Relaxed structures from a DFT study of an adlayer of (CH3)3CN on Mo(111)

They can include metastable forms and reference structures, such as a clean host or a free molecule. Learned potentials proposed many of the starting structures, and made any amorphous part.

A slab (C36H81Mo108N9), relaxed in rev-vdW-DF2 with the first 54 atoms held:
234
Lattice="13.3588 0 0 -6.6794 11.5691 0 0 0 30" pbc="T T F"
Mo 0 2.571 6
Mo 4.453 2.571 6
Mo 8.906 2.571 6
Mo -2.226 6.427 6
Mo 2.227 6.427 6
Mo 6.679 6.427 6
Mo -4.453 10.284 6
Mo 0 10.284 6
Mo 4.453 10.284 6
Mo 2.227 1.286 6.909
Mo 6.679 1.286 6.909
Mo 11.132 1.286 6.909
Mo 0 5.142 6.909
Mo 4.453 5.142 6.909
Mo 8.906 5.142 6.909
Mo -2.226 8.998 6.909
Mo 2.226 8.998 6.909
Mo 6.679 8.998 6.909
Mo 0 0 7.818
Mo 4.453 0 7.818
Mo 8.906 0 7.818
Mo -2.227 3.856 7.818
Mo 2.226 3.856 7.818
Mo 6.679 3.856 7.818
Mo -4.453 7.713 7.818
Mo 0 7.713 7.818
Mo 4.453 7.713 7.818
Mo 0 2.571 8.727
Mo 4.453 2.571 8.727
Mo 8.906 2.571 8.727
Mo -2.226 6.427 8.727
Mo 2.227 6.427 8.727
Mo 6.679 6.427 8.727
Mo -4.453 10.284 8.727
Mo 0 10.284 8.727
Mo 4.453 10.284 8.727
Mo 2.227 1.286 9.636
Mo 6.679 1.286 9.636
Mo 11.132 1.286 9.636
Mo 0 5.142 9.636
Mo 4.453 5.142 9.636
Mo 8.906 5.142 9.636
Mo -2.226 8.998 9.636
Mo 2.226 8.998 9.636
Mo 6.679 8.998 9.636
Mo 0 0 10.545
Mo 4.453 0 10.545
Mo 8.906 0 10.545
Mo -2.227 3.856 10.545
Mo 2.226 3.856 10.545
Mo 6.679 3.856 10.545
Mo -4.453 7.713 10.545
Mo 0 7.713 10.545
Mo 4.453 7.713 10.545
Mo 0.002 2.568 11.454
Mo 4.453 2.574 11.462
Mo 8.902 2.566 11.457
Mo -2.221 6.433 11.463
Mo 2.225 6.426 11.461
Mo 6.679 6.426 11.463
Mo -4.46 10.278 11.461
Mo 0.001 10.282 11.461
Mo 4.453 10.289 11.466
Mo 2.221 1.291 12.378
Mo 6.676 1.269 12.385
Mo 11.13 1.306 12.364
Mo 0.007 5.133 12.395
Mo 4.452 5.163 12.37
Mo 8.906 5.15 12.372
Mo -2.228 9.021 12.368
Mo 2.226 9.008 12.385
Mo 6.679 8.981 12.403
Mo 13.35 0.006 13.207
Mo -2.21 3.834 13.25
Mo 6.67 3.856 13.194
Mo -0.001 7.724 13.211
Mo 2.232 3.848 13.299
Mo -4.445 7.703 13.301
Mo 4.459 7.693 13.264
Mo -2.227 11.545 13.26
Mo 2.226 11.564 13.314
Mo 8.915 2.535 14.202
Mo 4.413 2.583 14.215
Mo 2.252 6.406 14.224
Mo -2.246 6.451 14.213
Mo -4.45 10.245 14.228
Mo 4.419 10.301 14.223
Mo -0.014 2.648 14.291
Mo 6.666 6.492 14.32
Mo -0.011 10.364 14.301
Mo 2.323 1.243 15.002
Mo 9.032 5.097 14.985
Mo 2.337 8.989 15.011
Mo 6.618 1.318 15.062
Mo 10.992 1.329 15.068
Mo -0.029 5.195 15.064
Mo 4.345 5.173 15.072
Mo -2.342 9.032 15.069
Mo 6.636 9.03 15.076
Mo 6.685 3.797 15.625
Mo 0 7.684 15.644
Mo 6.636 11.54 15.639
Mo 4.371 0.132 16.108
Mo -2.231 4.043 16.076
Mo 4.417 7.856 16.101
N 0.81 2.097 16.169
Mo 2.153 3.826 16.233
N 7.524 5.889 16.183
Mo 8.829 7.643 16.232
N 0.866 9.884 16.204
Mo 8.718 0.131 16.329
H 11.669 0.063 16.734
H 5.034 3.804 16.688
H -1.615 7.76 16.757
H 11.362 1.952 16.983
H 4.773 5.684 17.031
H -1.952 9.643 16.986
C 12.037 1.06 17.241
H 7.729 3.042 17.189
C 5.43 4.77 17.244
H 1.035 7.083 17.241
C -1.258 8.767 17.244
H -5.759 10.911 17.247
C 0.17 1.522 17.399
C 6.931 5.236 17.406
C 0.226 9.251 17.403
C 0.96 0.313 17.845
C 7.761 4.011 17.797
H 8.829 4.247 17.832
C 1.044 8.053 17.84
N 4.318 0.252 17.935
H 2.03 0.539 17.87
N -2.191 4.276 17.884
N 4.389 8.032 17.921
H 2.108 8.307 17.871
N 2.568 4.099 17.977
N -4.149 7.886 17.988
N 8.96 0.572 18.076
H 11.689 0.788 18.235
H -0.401 3.375 18.244
H 5.105 4.441 18.226
H -1.597 8.504 18.241
H 5.644 2.236 18.346
H -0.83 6.281 18.305
H 6.179 6.995 18.29
H 5.64 10.091 18.265
H -0.346 11.091 18.279
C 0.173 2.494 18.535
H 3.965 10.594 18.512
H 3.995 2.789 18.583
C 6.87 6.19 18.555
H -2.483 6.833 18.57
H 7.251 9.15 18.618
H -4.724 10.234 18.594
C 0.202 10.192 18.568
H 1.204 2.773 18.71
H 2.044 6.452 18.698
H 7.861 6.604 18.685
H 0.571 0.025 18.825
H 7.373 3.7 18.762
H 0.671 5.352 18.76
H 0.662 7.758 18.82
H 1.228 10.45 18.803
H 10.588 2.43 19.05
C -1.655 6.281 19.021
C 4.816 10.087 18.986
C 4.814 2.246 19.063
H 4.17 6.061 19.102
H -2.672 9.917 19.109
H 7.078 1.76 19.232
C -2.117 4.855 19.247
C -5.253 9.505 19.196
C 4.365 0.815 19.312
H 9.189 5.525 19.346
C 1.552 5.698 19.299
C 4.453 8.635 19.278
H -0.259 2.027 19.428
C 2.576 4.598 19.392
C -4.225 8.418 19.383
H -0.273 9.707 19.429
C 9.058 0.944 19.531
H 2.286 1.465 19.544
H 6.535 5.679 19.467
H 2.316 9.077 19.634
C 10.361 1.685 19.819
C 3.876 5.29 19.819
C -2.964 9.152 19.834
H 11.205 0.992 19.931
H 9.447 3.867 19.909
C 9.861 4.867 19.892
H 6.502 8.067 19.936
H 5.131 10.625 19.895
C 3.002 0.807 20.025
C 7.884 1.847 19.95
H 5.129 2.742 19.994
H 8.18 2.89 20.035
H 4.701 4.593 20.002
H -1.328 6.751 19.962
H 6.336 0.132 20.123
H -0.14 4.273 20.096
H -2.126 8.485 20.062
C 3.136 8.513 20.069
H -5.588 9.963 20.143
H -4.09 11.372 20.076
H 2.843 7.472 20.155
C -1.193 4.251 20.346
H 1.265 6.121 20.276
C 5.487 8.091 20.304
C 5.298 0.21 20.407
H 3.236 10.744 20.526
H 1.419 3.026 20.559
H -1.46 3.237 20.649
C 2.275 3.696 20.623
H 8.04 6.795 20.57
C 8.809 7.562 20.649
C 2.382 11.402 20.615
H 5.23 7.099 20.684
H 1.464 10.812 20.684
H 10.25 2.184 20.791
H 3.675 5.773 20.786
H -3.219 9.652 20.779
H -1.713 10.808 20.776
H 7.507 1.563 20.939
H 3.155 3.119 20.914
H 9.933 5.205 20.933
H -3.639 7.103 21.044
H 3.135 1.15 21.06
H 3.293 8.883 21.092
H -1.324 4.897 21.229
H 5.467 8.783 21.161
H 5.249 0.908 21.256
H 2.069 4.397 21.447
H 8.467 8.286 21.404
H 9.168 0.365 21.573

A slab (Mo108), relaxed in rev-vdW-DF2 with the first 54 atoms held:
108
Lattice="13.3588 0 0 -6.6794 11.5691 0 0 0 30" pbc="T T F"
Mo 0 2.571 6
Mo 4.453 2.571 6
Mo 8.906 2.571 6
Mo -2.226 6.427 6
Mo 2.227 6.427 6
Mo 6.679 6.427 6
Mo -4.453 10.284 6
Mo 0 10.284 6
Mo 4.453 10.284 6
Mo 2.227 1.286 6.909
Mo 6.679 1.286 6.909
Mo 11.132 1.286 6.909
Mo 0 5.142 6.909
Mo 4.453 5.142 6.909
Mo 8.906 5.142 6.909
Mo -2.226 8.998 6.909
Mo 2.226 8.998 6.909
Mo 6.679 8.998 6.909
Mo 0 0 7.818
Mo 4.453 0 7.818
Mo 8.906 0 7.818
Mo -2.227 3.856 7.818
Mo 2.226 3.856 7.818
Mo 6.679 3.856 7.818
Mo -4.453 7.713 7.818
Mo 0 7.713 7.818
Mo 4.453 7.713 7.818
Mo 0 2.571 8.727
Mo 4.453 2.571 8.727
Mo 8.906 2.571 8.727
Mo -2.226 6.427 8.727
Mo 2.227 6.427 8.727
Mo 6.679 6.427 8.727
Mo -4.453 10.284 8.727
Mo 0 10.284 8.727
Mo 4.453 10.284 8.727
Mo 2.227 1.286 9.636
Mo 6.679 1.286 9.636
Mo 11.132 1.286 9.636
Mo 0 5.142 9.636
Mo 4.453 5.142 9.636
Mo 8.906 5.142 9.636
Mo -2.226 8.998 9.636
Mo 2.226 8.998 9.636
Mo 6.679 8.998 9.636
Mo 0 0 10.545
Mo 4.453 0 10.545
Mo 8.906 0 10.545
Mo -2.227 3.856 10.545
Mo 2.226 3.856 10.545
Mo 6.679 3.856 10.545
Mo -4.453 7.713 10.545
Mo 0 7.713 10.545
Mo 4.453 7.713 10.545
Mo 0.001 2.57 11.462
Mo 4.454 2.571 11.462
Mo 8.907 2.57 11.462
Mo -2.226 6.427 11.462
Mo 2.227 6.427 11.462
Mo 6.68 6.427 11.462
Mo -4.452 10.283 11.462
Mo 0.001 10.283 11.462
Mo 4.454 10.283 11.462
Mo 2.227 1.285 12.405
Mo 6.68 1.285 12.405
Mo 11.133 1.285 12.405
Mo 0.001 5.141 12.405
Mo 4.453 5.141 12.405
Mo 8.906 5.142 12.405
Mo -2.226 8.998 12.405
Mo 2.227 8.998 12.405
Mo 6.68 8.998 12.405
Mo 0.001 -0.001 13.287
Mo 4.454 -0.001 13.286
Mo 8.907 -0.001 13.286
Mo -2.225 3.856 13.286
Mo 2.228 3.856 13.286
Mo 6.681 3.856 13.286
Mo -4.452 7.712 13.286
Mo 0.001 7.712 13.286
Mo 4.454 7.712 13.287
Mo 0.001 2.571 14.297
Mo 4.453 2.571 14.298
Mo 8.906 2.57 14.298
Mo -2.226 6.427 14.297
Mo 2.227 6.427 14.298
Mo 6.68 6.427 14.297
Mo -4.452 10.283 14.297
Mo 0.001 10.284 14.298
Mo 4.453 10.283 14.298
Mo 2.227 1.285 15.021
Mo 6.68 1.285 15.022
Mo 11.134 1.285 15.022
Mo 0.001 5.141 15.022
Mo 4.454 5.142 15.021
Mo 8.907 5.142 15.022
Mo -2.226 8.998 15.022
Mo 2.227 8.997 15.022
Mo 6.681 8.997 15.022
Mo 0.003 -0.001 15.74
Mo -2.224 3.855 15.739
Mo 2.23 3.855 15.739
Mo 6.682 3.855 15.739
Mo -4.45 7.711 15.74
Mo 0.003 7.711 15.739
Mo 4.455 7.711 15.74
Mo -2.224 11.567 15.739
Mo 2.23 11.567 15.74
